Relaxed structures from a DFT study of interstitial H in amorphous In-Ga-Zn oxide (In:Ga:Zn = 2:1:2)

They can include metastable forms and reference structures, such as a clean host or a free molecule. Learned potentials proposed many of the starting structures, and made any amorphous part.

A periodic cell (Ga14HIn28O91Zn28, charge +1), relaxed in r2SCAN:
162
Lattice="12.7584 0 0 0 12.7584 0 0 0 12.7584" pbc="T T T"
Zn 12.715 1.736 0.071
O 3.817 1.817 0.086
O 3.21 8.376 0.05
Zn 4.446 10.035 0.108
Zn 4.599 6.886 0.168
In 0.605 5.524 0.303
O 9.147 0.332 0.428
Zn 10.288 10.555 0.483
In 8.212 5.361 0.599
O 10.842 8.523 0.637
In 5.816 2.617 0.793
O 9.607 3.85 0.918
Ga 0.777 11.536 0.926
O 6.156 10.923 0.953
In 7.373 9.14 1.067
O 1.527 2.61 1.208
O 11.705 11.673 1.337
O 8.232 7.197 1.491
Zn 12.65 8.851 1.457
O 11.578 1.76 1.732
O 0.995 7.192 1.652
In 9.262 1.884 1.871
O 4.199 6.507 1.948
O 1.912 12.664 1.985
O 12.469 4.857 2.114
O 9.067 10.008 2.11
O 3.709 10.166 2.066
O 4.435 3.4 2.151
In 2.829 8.146 2.181
In 3.198 1.607 2.29
O 7.242 2.239 2.309
Zn 10.581 4.496 2.521
Ga 11.449 0.148 2.641
Zn 0.184 3.039 2.552
In 9.938 8.083 2.555
O 0.983 10.223 2.617
O 4.708 0.225 2.847
Ga 4.781 5.054 2.876
In 5.491 10.967 2.941
O 6.655 5.223 3.026
O 6.283 8.804 3.015
Ga 2.489 11.237 2.953
Zn 12.621 6.599 3.25
Zn 7.129 7.049 3.237
O 11.809 8.56 3.342
O 9.759 0.333 3.393
Zn 8.829 11.342 3.397
O 10.576 6.156 3.488
Zn 6.29 1.074 3.597
O 9.528 3.21 3.684
Zn 7.575 3.752 3.897
O 7.091 12.008 3.941
O 12.512 12.462 4.082
O 2.804 8.178 4.225
O 8.63 7.791 4.297
In 12.368 10.301 4.343
O 12.71 2.734 4.431
O 3.239 1.95 4.453
O 4.035 5.086 4.571
O 2.558 11.484 4.74
O 0.723 6.216 4.918
O 4.987 10.435 4.928
O 10.27 10.786 4.92
O 6.395 2.486 5
Zn 6.016 8.736 5.007
Zn 2.771 6.452 5.076
Ga 9.744 6.497 5.134
Ga 0.07 1.094 5.242
Ga 3.118 0.354 5.358
Zn 0.419 4.36 5.425
Zn 9.828 12.638 5.448
O 8.668 5.062 5.545
In 4.43 3.324 5.586
Zn 9.267 9.26 5.577
In 10.128 3.282 5.674
In 3.165 9.624 5.66
O 0.744 9.564 5.971
In 6.4 11.582 5.971
O 7.441 9.676 6.085
O 11.188 1.101 6.249
Zn 0.274 7.601 6.225
O 10.576 7.827 6.163
O 1.522 0.708 6.298
O 4.688 0.15 6.351
O 11.489 4.609 6.376
O 4.732 8.131 6.414
O 8.129 0.089 6.452
O 1.996 3.921 6.523
Zn 7.261 1.995 6.68
H 6.12 7.097 6.894
O 2.213 6.83 7.005
O 5.876 4.136 7.161
O 8.778 3.06 7.327
O 6.979 7.081 7.367
Zn 1.82 2.207 7.492
In 7.801 5.109 7.497
O 3.842 2.44 7.646
Ga 1.991 5.187 7.822
O 2.955 9.905 7.808
Ga 4.756 0.853 8.05
In 0.77 10.075 8.041
Ga 11.674 0.656 8.066
Zn 10.691 7.808 8.106
In 7.029 9.093 8.091
Zn 11.346 4.923 8.241
In 3.638 7.816 8.193
O 12.633 8.08 8.171
O 6.121 11.13 8.158
O 9.718 6.095 8.338
O 6.543 1.24 8.416
O 0.138 1.999 8.389
O 8.816 10.221 8.546
O 12.39 11.795 8.543
In 8.147 12.23 8.475
Ga 4.775 3.808 8.583
O 10 0.696 8.888
O 3.556 5.168 8.853
O 0.541 5.059 8.97
Zn 9.54 2.677 9.052
O 3.718 0.09 9.318
In 4.262 10.809 9.313
O 5.156 8.806 9.382
O 7.643 5.145 9.628
Zn 0.469 6.92 9.618
O 10.932 3.799 9.74
O 2.418 7.462 9.935
Ga 8.918 6.488 10.008
O 7.706 8.024 10.076
O 10.352 8.003 10.101
O 1.256 10.24 10.057
In 0.108 3.022 10.199
O 5.369 3.213 10.197
In 6.939 1.818 10.456
In 9.324 9.772 10.481
O 7.934 12.551 10.522
Zn 3.174 5.806 10.682
In 12.685 11.738 10.723
Ga 6.013 7.918 10.774
O 2.014 2.331 10.877
O 8.881 2.49 10.91
Zn 6.272 4.805 10.883
O 11.908 1.141 11.129
O 5.065 6.343 11.092
In 9.908 0.554 11.189
O 10.714 11.226 11.247
In 3.138 0.398 11.375
O 4.017 11.182 11.38
In 1.664 8.769 11.49
O 0.159 7.04 11.559
Zn 10.356 3.983 11.684
O 9.556 5.903 11.713
Zn 10.997 7.4 11.871
O 12.368 3.836 12.122
O 1.219 12.613 12.164
O 6.281 1.09 12.256
O 2.528 4.96 12.28
O 8.41 10.207 12.266
Ga 2.547 3.132 12.452
O 5.878 8.458 12.511
In 7.38 12.114 12.564
O 6.53 4.416 12.74
O 0.536 9.978 12.715

A periodic cell (Ga14In28O91Zn28), relaxed in r2SCAN:
161
Lattice="12.7584 0 0 0 12.7584 0 0 0 12.7584" pbc="T T T"
O 3.685 1.751 0.099
O 3.157 8.364 0.116
Zn 11.228 2.941 0.235
Zn 4.551 6.894 0.21
Zn 4.412 10.092 0.152
In 0.589 5.649 0.318
In 8.367 5.381 0.416
O 9.053 0.445 0.501
Ga 0.585 11.849 0.482
Zn 10.198 10.592 0.579
In 5.781 2.64 0.667
O 10.813 8.572 0.684
O 9.564 3.794 1.054
O 6.096 10.981 1.114
In 7.324 9.16 1.174
O 11.687 11.704 1.348
Zn 12.612 8.941 1.434
O 1.592 2.807 1.452
O 8.205 7.145 1.52
O 1.855 12.602 1.619
O 0.92 7.221 1.692
O 11.348 1.942 1.987
O 4.13 6.49 1.968
In 9.027 1.864 2.099
O 4.464 3.397 2.066
O 12.333 4.838 2.076
O 3.659 10.149 2.065
O 6.991 1.87 2.179
In 2.76 8.145 2.247
O 9.036 9.98 2.23
In 3.17 1.65 2.262
Ga 11.364 0.208 2.612
Zn 0.145 3.055 2.642
In 9.882 8.027 2.617
Zn 10.441 4.459 2.679
O 1.023 9.925 2.735
Ga 2.295 11.228 2.714
Ga 4.738 5.026 2.865
O 6.281 8.764 3.113
In 5.36 10.833 3.096
O 4.402 0.13 3.233
O 6.569 5.194 3.175
Zn 12.522 6.564 3.24
Zn 7.144 6.986 3.284
O 11.73 8.491 3.403
O 9.708 0.267 3.492
Zn 8.709 11.303 3.507
O 10.516 6.091 3.612
Zn 6.134 1.041 3.672
O 9.305 3.219 3.839
O 6.943 11.956 3.995
O 12.542 12.458 3.955
O 3.078 8.081 4.286
In 12.306 10.291 4.276
O 3.06 2.063 4.389
Zn 7.503 3.987 4.376
O 8.638 7.717 4.394
O 3.897 5.013 4.503
O 2.463 11.494 4.518
O 12.491 2.693 4.583
O 0.677 6.225 4.925
Ga 3.233 0.331 5.046
O 6.278 2.489 5.039
Zn 2.684 6.376 5.044
O 10.282 10.7 4.974
Zn 6.086 8.582 5.147
O 4.916 10.188 5.119
Ga 0.152 0.968 5.232
Ga 9.738 6.348 5.308
Zn 0.325 4.397 5.477
In 2.904 9.705 5.512
Zn 9.824 12.503 5.546
In 10.376 2.925 5.611
In 4.292 3.319 5.588
O 8.283 5.266 5.712
Zn 9.306 9.141 5.659
O 0.724 9.523 5.869
In 6.351 11.491 6.026
Zn 12.691 7.59 6.116
O 7.486 9.676 6.079
O 4.678 0.116 6.215
O 1.644 0.632 6.196
O 11.209 4.762 6.163
O 11.301 0.877 6.285
O 10.653 7.719 6.261
O 8.107 12.746 6.443
Zn 7.309 1.922 6.591
O 1.858 3.852 6.567
O 5.664 7.591 6.942
O 2.491 6.747 6.964
O 8.955 2.741 7.071
O 5.608 4.303 7.087
In 7.021 5.863 7.26
Zn 1.792 2.079 7.495
O 3.81 2.376 7.613
O 3.078 9.711 7.666
Ga 2.025 5.18 7.822
Ga 4.695 0.75 7.937
O 8.387 7.421 7.914
In 0.876 9.876 7.962
Ga 11.713 0.398 8.108
Zn 11.463 4.905 8.052
O 12.703 8 8.076
In 7.059 9.073 8.093
In 3.834 7.688 8.208
O 6.032 11.113 8.159
O 6.469 1.21 8.313
Zn 10.686 7.994 8.29
O 12.297 11.448 8.459
In 8.12 12.263 8.491
O 0.266 1.605 8.557
Ga 4.711 3.736 8.579
O 8.747 10.3 8.585
O 10.066 0.553 8.94
Zn 9.492 2.58 8.878
O 0.527 5.111 8.851
O 3.51 5.067 8.943
O 3.663 0.029 9.243
O 10.477 6.199 9.168
O 7.371 5.381 9.349
In 4.196 10.746 9.334
O 11.068 3.55 9.395
O 5.185 8.808 9.477
Zn 0.485 6.903 9.592
Ga 8.697 6.635 9.689
O 2.486 7.395 9.921
O 1.445 10.079 9.943
O 10.806 8.818 10.132
O 5.353 3.22 10.184
In 0.007 2.683 10.347
In 6.803 1.709 10.368
O 7.768 8.168 10.4
O 8.679 2.465 10.614
In 9.157 9.992 10.564
In 12.488 11.086 10.59
O 7.878 12.456 10.566
Zn 3.175 5.749 10.739
Zn 6.305 4.809 10.822
Zn 10.758 4.923 10.755
O 1.987 2.388 10.914
Ga 6.024 7.97 10.911
In 9.804 0.663 11.227
O 5.092 6.361 11.165
In 2.974 0.395 11.277
O 3.934 11.187 11.395
O 10.617 11.401 11.379
O 0.153 7.152 11.535
In 1.718 8.711 11.486
O 9.464 6.155 11.556
O 0.968 12.539 11.584
O 11.548 1.62 11.663
Zn 10.977 7.719 11.72
O 12.219 4.285 11.913
O 6.109 1.043 12.166
O 2.474 4.952 12.334
O 8.351 10.302 12.432
Ga 2.408 3.112 12.558
O 5.798 8.531 12.631
O 0.487 10.059 12.608
O 6.663 4.386 12.657
In 7.302 12.195 12.702

A periodic cell (Ga14In28O91Zn28), relaxed in HSE06:
161
Lattice="12.7584 0 0 0 12.7584 0 0 0 12.7584" pbc="T T T"
O 3.694 1.743 0.093
O 3.14 8.383 0.126
Zn 11.219 2.927 0.231
Zn 4.546 6.934 0.226
Zn 4.404 10.108 0.153
In 0.584 5.642 0.317
In 8.383 5.379 0.404
O 9.042 0.461 0.492
Ga 0.596 11.839 0.499
Zn 10.206 10.582 0.566
In 5.809 2.652 0.676
O 10.815 8.571 0.686
O 9.56 3.797 1.06
O 6.104 10.995 1.113
In 7.322 9.174 1.161
O 11.685 11.717 1.334
Zn 12.617 8.936 1.439
O 1.617 2.782 1.468
O 8.209 7.148 1.493
O 1.86 12.591 1.63
O 0.924 7.216 1.691
O 11.344 1.94 1.987
O 4.471 3.406 2.04
O 4.12 6.498 1.977
In 9.031 1.869 2.099
O 12.346 4.833 2.078
O 3.661 10.148 2.076
O 7.004 1.889 2.192
O 9.025 9.974 2.217
In 3.2 1.648 2.259
In 2.755 8.147 2.255
Ga 11.358 0.206 2.606
Zn 0.155 3.046 2.634
In 9.879 8.035 2.603
Zn 10.454 4.454 2.679
O 1.018 9.936 2.747
Ga 2.3 11.226 2.726
Ga 4.725 5.027 2.864
O 6.282 8.773 3.103
In 5.362 10.836 3.091
O 4.413 0.129 3.219
O 6.548 5.202 3.195
Zn 12.524 6.563 3.243
Zn 7.14 6.992 3.24
O 11.72 8.498 3.398
O 9.704 0.267 3.481
Zn 8.706 11.305 3.491
O 10.503 6.1 3.596
Zn 6.143 1.042 3.675
O 9.314 3.222 3.843
O 6.938 11.946 4
O 12.524 12.448 3.954
O 3.048 8.101 4.293
In 12.303 10.287 4.276
O 3.12 2.064 4.387
Zn 7.508 4 4.384
O 8.63 7.726 4.366
O 3.88 5.001 4.497
O 2.481 11.504 4.523
O 12.498 2.682 4.575
O 0.677 6.231 4.933
O 10.28 10.698 4.961
Ga 3.248 0.34 5.05
O 6.293 2.491 5.054
Zn 2.689 6.386 5.057
Zn 6.088 8.601 5.146
O 4.911 10.192 5.113
Ga 0.147 0.961 5.22
Ga 9.711 6.365 5.278
Zn 0.333 4.395 5.482
In 2.899 9.721 5.517
Zn 9.829 12.498 5.546
In 10.389 2.927 5.6
In 4.323 3.329 5.585
Zn 9.3 9.144 5.641
O 8.273 5.29 5.726
O 0.719 9.546 5.874
In 6.35 11.485 6.025
Zn 12.67 7.601 6.108
O 7.483 9.678 6.085
O 4.686 0.106 6.221
O 1.648 0.652 6.169
O 11.227 4.731 6.163
O 10.632 7.709 6.244
O 11.309 0.87 6.282
O 8.108 12.721 6.454
Zn 7.332 1.898 6.594
O 1.848 3.856 6.586
O 2.533 6.737 6.983
O 5.664 7.605 6.963
O 8.981 2.719 7.053
O 5.59 4.341 7.089
In 7.017 5.881 7.276
Zn 1.794 2.08 7.483
O 3.83 2.376 7.594
O 3.061 9.731 7.674
Ga 2.032 5.182 7.834
Ga 4.708 0.756 7.934
O 8.376 7.437 7.935
Zn 11.475 4.888 8.05
In 0.857 9.878 7.964
Ga 11.72 0.399 8.104
O 12.678 8.017 8.064
In 7.053 9.076 8.089
O 6.025 11.106 8.15
In 3.825 7.729 8.214
O 6.48 1.199 8.32
Zn 10.658 7.948 8.28
O 12.315 11.46 8.47
In 8.12 12.261 8.499
O 0.28 1.586 8.569
Ga 4.709 3.735 8.572
O 8.71 10.306 8.613
O 0.523 5.154 8.835
O 10.071 0.534 8.932
Zn 9.523 2.562 8.866
O 3.479 5.013 8.978
O 10.441 6.153 9.149
O 3.688 0.04 9.251
In 4.227 10.767 9.332
O 11.102 3.522 9.391
O 7.351 5.406 9.353
O 5.18 8.821 9.483
Zn 0.49 6.931 9.581
Ga 8.69 6.639 9.706
O 2.492 7.403 9.926
O 1.379 10.035 9.953
O 10.721 8.74 10.128
O 5.38 3.217 10.16
In 6.816 1.716 10.368
In 0.004 2.643 10.364
O 7.753 8.153 10.428
O 8.691 2.444 10.592
In 9.148 9.97 10.568
In 12.506 11.132 10.597
O 7.871 12.467 10.566
Zn 10.772 4.907 10.736
Zn 3.167 5.75 10.747
Zn 6.285 4.816 10.824
O 1.97 2.371 10.941
Ga 6.01 7.973 10.913
In 9.795 0.647 11.22
O 5.081 6.371 11.186
In 2.981 0.4 11.279
O 10.621 11.383 11.35
O 3.929 11.196 11.381
O 0.153 7.146 11.541
In 1.701 8.704 11.499
O 9.473 6.131 11.555
O 0.988 12.531 11.602
O 11.532 1.599 11.659
Zn 10.971 7.701 11.73
O 12.215 4.272 11.922
O 6.14 1.07 12.174
O 2.452 4.94 12.34
O 8.349 10.317 12.425
Ga 2.412 3.102 12.572
O 5.792 8.552 12.628
O 0.494 10.061 12.621
O 6.689 4.382 12.651
In 7.304 12.205 12.698

A periodic cell (Ga14HIn28O91Zn28, charge +1), relaxed in r2SCAN:
162
Lattice="12.7584 0 0 0 12.7584 0 0 0 12.7584" pbc="T T T"
O 3.786 1.821 0.075
Zn 12.553 1.934 0.093
O 3.193 8.361 0.071
O 0.695 9.964 0.127
Zn 4.401 10.038 0.102
Zn 4.58 6.907 0.19
In 0.599 5.554 0.337
O 9.131 0.325 0.427
Zn 10.283 10.567 0.473
In 8.184 5.347 0.618
O 10.863 8.558 0.64
Ga 0.792 11.665 0.743
In 5.795 2.601 0.791
O 9.594 3.84 0.91
O 6.126 10.94 0.942
In 7.347 9.168 1.061
O 1.491 2.598 1.197
O 11.755 11.676 1.304
O 8.2 7.21 1.458
Zn 12.641 8.903 1.555
O 0.966 7.193 1.695
O 11.546 1.773 1.781
In 9.248 1.871 1.883
O 1.855 12.622 1.947
O 4.173 6.517 1.966
O 4.404 3.403 2.126
O 12.455 4.846 2.129
O 9.057 10.018 2.092
O 3.655 10.2 2.05
In 2.786 8.176 2.224
In 3.172 1.598 2.269
O 7.236 2.255 2.295
Zn 10.566 4.474 2.514
In 9.895 8.073 2.527
Ga 11.464 0.122 2.633
Zn 0.202 3.046 2.588
O 4.724 0.279 2.776
Ga 4.768 5.049 2.857
O 1.015 9.995 2.878
In 5.428 11.007 2.919
O 6.651 5.223 2.982
O 6.249 8.829 2.991
Ga 2.367 11.192 2.954
Zn 7.071 7.066 3.196
Zn 12.565 6.6 3.271
O 9.767 0.303 3.375
O 11.717 8.527 3.39
Zn 8.796 11.337 3.385
O 10.525 6.134 3.477
Zn 6.29 1.097 3.583
O 9.516 3.193 3.687
Zn 7.577 3.784 3.911
O 7.066 12.023 3.916
O 12.513 12.433 4.083
O 8.574 7.791 4.264
O 2.974 8.143 4.273
O 3.221 1.956 4.43
O 12.716 2.73 4.447
In 12.317 10.251 4.416
O 4.06 5.067 4.57
O 2.563 11.508 4.727
O 0.738 6.21 4.909
O 4.966 10.464 4.91
O 10.249 10.782 4.939
O 6.398 2.497 4.993
Zn 5.981 8.761 4.976
Zn 2.781 6.416 5.065
Ga 9.677 6.505 5.109
Ga 0.068 1.076 5.231
Ga 3.108 0.369 5.349
Zn 0.421 4.358 5.44
Zn 9.812 12.639 5.428
O 8.641 5.042 5.531
In 4.435 3.308 5.581
Zn 9.225 9.253 5.566
In 10.132 3.285 5.668
In 3.158 9.652 5.678
In 6.392 11.598 5.945
O 0.764 9.531 6.003
O 7.415 9.696 6.059
O 11.172 1.113 6.221
O 10.482 7.822 6.168
O 4.695 0.185 6.32
O 1.517 0.717 6.296
Zn 0.345 7.558 6.254
O 8.123 0.096 6.44
O 11.494 4.6 6.383
O 1.996 3.93 6.535
O 4.808 8.249 6.521
Zn 7.269 2 6.67
H 6.164 7.08 6.883
O 2.248 6.822 7.003
O 5.878 4.138 7.163
O 8.788 3.056 7.326
O 7.031 7.073 7.337
Zn 1.814 2.211 7.493
In 7.807 5.094 7.506
O 3.84 2.449 7.634
Ga 2.001 5.188 7.84
O 2.926 9.919 7.848
Ga 11.655 0.675 8.024
Ga 4.767 0.866 8.025
In 6.973 9.088 8.05
Zn 10.66 7.788 8.092
O 12.609 8.018 8.15
In 0.741 10.03 8.058
O 6.108 11.154 8.135
Zn 11.344 4.928 8.243
In 3.635 7.833 8.217
O 6.548 1.251 8.406
O 0.129 1.995 8.391
O 9.707 6.07 8.355
O 8.771 10.212 8.536
O 12.391 11.811 8.47
In 8.133 12.227 8.464
Ga 4.772 3.814 8.58
O 10.002 0.69 8.884
O 3.561 5.175 8.871
Zn 9.546 2.671 9.05
O 0.543 5.056 8.978
O 3.718 0.1 9.282
In 4.29 10.823 9.302
O 5.158 8.819 9.402
O 7.626 5.139 9.637
Zn 0.45 6.918 9.638
O 10.933 3.799 9.742
O 2.402 7.467 9.944
Ga 8.899 6.488 10.017
O 7.696 8.017 10.078
O 10.344 8.003 10.095
O 1.053 10.151 10.091
In 0.115 3.047 10.187
O 5.351 3.208 10.193
In 6.933 1.832 10.447
In 9.301 9.767 10.466
O 7.921 12.562 10.51
In 12.637 11.817 10.611
Zn 3.166 5.815 10.701
O 2.029 2.389 10.833
Ga 6.01 7.922 10.788
O 8.874 2.494 10.903
Zn 6.246 4.808 10.885
O 5.054 6.351 11.113
In 9.884 0.557 11.191
O 11.88 1.179 11.166
O 10.706 11.238 11.229
In 3.187 0.435 11.321
O 4.028 11.192 11.356
In 1.636 8.757 11.524
O 0.142 7.045 11.577
Zn 10.316 4.004 11.666
O 9.538 5.912 11.725
Zn 10.978 7.419 11.879
O 1.272 12.596 11.977
O 12.343 3.871 12.123
O 6.247 1.085 12.231
O 2.502 4.969 12.296
O 8.399 10.219 12.253
Ga 2.518 3.138 12.444
O 5.857 8.475 12.515
In 7.356 12.117 12.551
O 6.523 4.389 12.729

A periodic cell (Ga14HIn28O91Zn28, charge +1), relaxed in HSE06:
162
Lattice="12.7584 0 0 0 12.7584 0 0 0 12.7584" pbc="T T T"
O 3.792 1.807 0.059
Zn 12.529 1.954 0.107
O 3.191 8.373 0.071
O 0.688 9.955 0.122
Zn 4.405 10.053 0.103
Zn 4.594 6.939 0.198
In 0.607 5.552 0.336
O 9.122 0.357 0.415
Zn 10.292 10.564 0.476
In 8.214 5.364 0.57
O 10.862 8.557 0.645
Ga 0.79 11.652 0.745
In 5.807 2.615 0.778
O 9.587 3.852 0.915
O 6.139 10.948 0.95
In 7.347 9.175 1.06
O 1.504 2.582 1.204
O 11.753 11.705 1.288
O 8.205 7.207 1.441
Zn 12.647 8.894 1.559
O 0.974 7.188 1.697
O 11.533 1.791 1.795
In 9.251 1.881 1.879
O 1.877 12.609 1.925
O 4.161 6.509 1.962
O 4.411 3.393 2.104
O 12.449 4.852 2.116
O 9.051 10.016 2.086
O 3.655 10.181 2.062
In 2.792 8.161 2.218
In 3.192 1.58 2.255
O 7.233 2.236 2.288
Zn 10.559 4.49 2.518
In 9.896 8.086 2.521
Ga 11.462 0.132 2.63
Zn 0.217 3.058 2.586
O 4.72 0.251 2.769
Ga 4.744 5.039 2.855
O 0.98 10.04 2.86
In 5.428 10.987 2.923
Ga 2.369 11.187 2.948
O 6.612 5.222 3.014
O 6.247 8.821 2.986
Zn 7.079 7.057 3.171
Zn 12.57 6.599 3.282
O 9.762 0.315 3.362
O 11.711 8.533 3.392
Zn 8.801 11.346 3.379
O 10.517 6.151 3.485
Zn 6.28 1.069 3.579
O 9.485 3.218 3.7
Zn 7.521 3.726 3.834
O 7.059 12.001 3.924
O 12.504 12.434 4.074
O 8.569 7.821 4.24
O 2.905 8.152 4.263
O 3.263 1.935 4.419
O 0.012 2.716 4.436
In 12.312 10.254 4.412
O 4.025 5.038 4.56
O 2.586 11.497 4.716
O 0.733 6.198 4.923
O 4.974 10.453 4.914
O 10.243 10.795 4.918
O 6.385 2.478 4.992
Zn 5.992 8.761 4.989
Zn 2.787 6.423 5.079
Ga 9.664 6.56 5.104
Ga 0.067 1.072 5.226
Ga 3.121 0.358 5.343
Zn 9.824 12.654 5.431
Zn 0.431 4.336 5.452
In 4.44 3.301 5.575
O 8.657 5.112 5.586
Zn 9.216 9.283 5.566
In 10.06 3.388 5.671
In 3.164 9.647 5.663
O 0.747 9.547 6.007
In 6.394 11.586 5.952
O 7.405 9.692 6.087
O 11.202 1.072 6.235
O 10.444 7.856 6.183
O 4.698 0.157 6.327
O 1.53 0.712 6.273
Zn 0.383 7.565 6.26
O 8.119 0.083 6.447
O 11.515 4.541 6.414
O 4.748 8.202 6.478
O 1.996 3.918 6.563
Zn 7.267 1.993 6.672
H 6.114 7.13 6.911
O 2.252 6.804 7.027
O 5.874 4.147 7.158
O 8.765 3.076 7.322
O 6.979 7.103 7.365
Zn 1.818 2.19 7.486
In 7.779 5.131 7.519
O 3.864 2.434 7.615
O 2.927 9.925 7.842
Ga 2.006 5.173 7.862
Ga 11.67 0.654 8.025
Ga 4.774 0.851 8.021
Zn 10.671 7.796 8.098
In 6.999 9.106 8.083
In 0.743 10.028 8.059
O 6.109 11.146 8.144
In 3.621 7.857 8.21
O 12.616 8.02 8.15
Zn 11.354 4.925 8.261
O 6.549 1.24 8.412
O 0.156 1.95 8.421
O 9.726 6.08 8.376
O 12.399 11.793 8.489
In 8.133 12.237 8.469
Ga 4.776 3.798 8.57
O 8.769 10.236 8.56
O 10.01 0.678 8.879
O 3.554 5.131 8.894
Zn 9.557 2.654 9.027
O 0.547 5.057 8.992
O 3.737 0.097 9.29
In 4.297 10.825 9.301
O 5.155 8.819 9.387
O 7.616 5.192 9.633
Zn 0.479 6.92 9.636
O 10.948 3.765 9.735
O 2.421 7.468 9.948
Ga 8.903 6.518 10.014
O 7.69 8.042 10.085
O 10.328 8.035 10.105
O 1.029 10.116 10.091
In 0.113 3.014 10.195
O 5.389 3.208 10.174
In 6.936 1.818 10.448
In 9.296 9.792 10.478
O 7.924 12.561 10.514
In 12.63 11.788 10.616
Zn 3.179 5.81 10.707
Ga 6.002 7.93 10.781
O 2.015 2.366 10.852
O 8.866 2.487 10.874
Zn 6.247 4.811 10.882
O 5.062 6.359 11.125
In 9.883 0.563 11.186
O 11.874 1.169 11.187
O 10.701 11.246 11.226
In 3.166 0.423 11.317
O 4.023 11.192 11.343
In 1.638 8.754 11.529
Zn 10.329 4.007 11.644
O 0.155 7.044 11.582
O 9.554 5.917 11.707
Zn 10.997 7.442 11.867
O 1.272 12.55 11.958
O 12.35 3.873 12.117
O 6.272 1.1 12.24
O 2.489 4.95 12.293
O 8.397 10.233 12.258
Ga 2.514 3.122 12.45
O 5.865 8.492 12.506
In 7.364 12.129 12.56
O 6.559 4.39 12.725

A periodic cell (Ga14HIn28O91Zn28, charge +1), relaxed in r2SCAN:
162
Lattice="12.7584 0 0 0 12.7584 0 0 0 12.7584" pbc="T T T"
O 3.662 1.72 0.072
O 3.165 8.342 0.121
Zn 4.583 6.899 0.219
Zn 4.405 10.104 0.162
Zn 11.342 2.977 0.265
In 0.593 5.66 0.311
In 8.359 5.384 0.44
O 9.086 0.494 0.468
Ga 0.57 11.736 0.509
Zn 10.182 10.569 0.609
In 5.78 2.632 0.658
O 10.806 8.562 0.689
O 9.598 3.794 1.021
O 6.093 10.989 1.116
In 7.316 9.157 1.193
O 1.575 2.767 1.449
Zn 12.608 8.898 1.446
O 11.67 11.666 1.37
O 8.202 7.144 1.539
O 1.878 12.545 1.554
O 0.927 7.2 1.71
O 11.385 1.921 1.928
O 4.451 3.382 2.045
O 12.327 4.813 2.042
O 4.14 6.471 1.964
In 9.037 1.884 2.085
O 3.673 10.118 2.076
In 3.171 1.626 2.25
O 6.998 1.843 2.158
In 2.776 8.119 2.254
O 9.025 9.976 2.251
Ga 11.363 0.202 2.606
In 9.88 8.026 2.631
Zn 0.161 3.055 2.672
Zn 10.436 4.473 2.668
O 1.013 9.937 2.703
Ga 2.316 11.214 2.704
Ga 4.739 5.005 2.862
O 6.275 8.751 3.122
In 5.368 10.826 3.101
O 4.399 0.118 3.227
O 6.572 5.178 3.171
Zn 12.525 6.551 3.248
Zn 7.141 6.974 3.298
O 11.734 8.488 3.409
O 9.712 0.284 3.481
Zn 8.717 11.311 3.524
O 10.53 6.09 3.623
Zn 6.139 1.035 3.661
O 9.318 3.228 3.826
O 12.549 12.47 3.945
O 6.945 11.956 3.998
O 3.065 8.062 4.298
In 12.311 10.3 4.261
O 3.055 2.05 4.384
Zn 7.509 3.986 4.382
O 8.64 7.713 4.404
O 3.89 4.996 4.497
O 2.457 11.487 4.506
O 12.478 2.697 4.589
O 0.672 6.221 4.935
Ga 3.231 0.32 5.043
O 6.282 2.482 5.03
O 10.284 10.708 4.967
Zn 2.681 6.357 5.063
O 4.915 10.184 5.12
Ga 0.144 0.965 5.239
Zn 6.084 8.58 5.153
Ga 9.739 6.355 5.319
Zn 0.313 4.402 5.499
In 2.904 9.702 5.503
In 10.375 2.93 5.61
In 4.298 3.306 5.581
Zn 9.836 12.506 5.557
O 8.285 5.264 5.717
Zn 9.305 9.151 5.659
O 0.719 9.525 5.863
In 6.346 11.491 6.027
Zn 12.682 7.604 6.103
O 7.484 9.679 6.081
O 4.67 0.104 6.222
O 1.639 0.608 6.194
O 11.194 4.779 6.181
O 11.302 0.879 6.298
O 10.652 7.734 6.28
O 8.11 12.741 6.444
Zn 7.301 1.906 6.584
O 1.841 3.844 6.575
O 2.487 6.708 6.992
O 5.655 7.593 6.95
O 8.943 2.738 7.057
O 5.596 4.308 7.089
In 7.013 5.859 7.258
Zn 1.809 2.058 7.467
O 3.815 2.362 7.607
O 3.077 9.714 7.661
Ga 2.028 5.144 7.849
Ga 4.688 0.733 7.948
O 8.373 7.423 7.907
In 0.888 9.897 7.947
Ga 11.735 0.416 8.133
Zn 11.369 5.002 8.057
O 12.725 7.996 8.082
In 7.056 9.079 8.092
In 3.827 7.701 8.199
O 6.034 11.112 8.171
O 6.466 1.202 8.316
Zn 10.718 8.088 8.308
O 0.247 1.691 8.527
O 12.299 11.457 8.464
In 8.119 12.253 8.484
Ga 4.72 3.712 8.583
O 8.771 10.29 8.582
Zn 9.469 2.577 8.858
O 0.517 5.027 8.912
O 10.076 0.567 8.954
O 3.479 4.989 8.988
O 10.506 6.321 9.223
O 3.643 0.027 9.259
O 7.404 5.37 9.347
In 4.183 10.75 9.348
O 10.978 3.635 9.397
O 5.169 8.818 9.488
Zn 0.495 6.889 9.589
Ga 8.682 6.668 9.677
O 2.492 7.367 9.912
O 1.43 10.069 9.942
In 0.104 3.03 10.145
O 5.387 3.219 10.185
O 10.904 8.977 10.172
In 6.809 1.692 10.371
O 7.768 8.207 10.385
O 8.705 2.445 10.624
In 9.125 10.037 10.58
In 12.372 10.893 10.576
O 7.88 12.43 10.562
Zn 6.332 4.808 10.821
Zn 10.657 4.944 10.796
Zn 3.212 5.745 10.757
O 1.911 2.366 10.937
Ga 6.025 7.988 10.912
In 9.799 0.668 11.2
O 5.119 6.364 11.167
In 2.852 0.365 11.279
O 3.809 11.16 11.411
O 10.586 11.451 11.419
O 11.69 1.642 11.533
O 0.157 7.148 11.526
In 1.759 8.699 11.47
O 9.428 6.204 11.572
O 0.769 12.545 11.613
H 12.408 0.945 11.679
Zn 10.997 7.748 11.71
O 12.193 4.307 11.879
O 6.123 1.035 12.17
O 2.451 4.93 12.32
O 8.348 10.306 12.459
Ga 2.403 3.095 12.564
O 5.8 8.546 12.631
O 0.466 9.993 12.585
O 6.672 4.377 12.658
In 7.324 12.211 12.736
